Relaxed crystal structures

ZnW2O4 (Fd-3m), relaxed in r2SCAN:
{"group": "Fd-3m", "origin": 2, "cell": {"a": 8.572}, "sites": [["Zn", "8a", 0.125, 0.125, 0.125], ["W", "16d", 0.5, 0.5, 0.5], ["O", "32e", 0.2519, 0.2519, 0.2519]]}
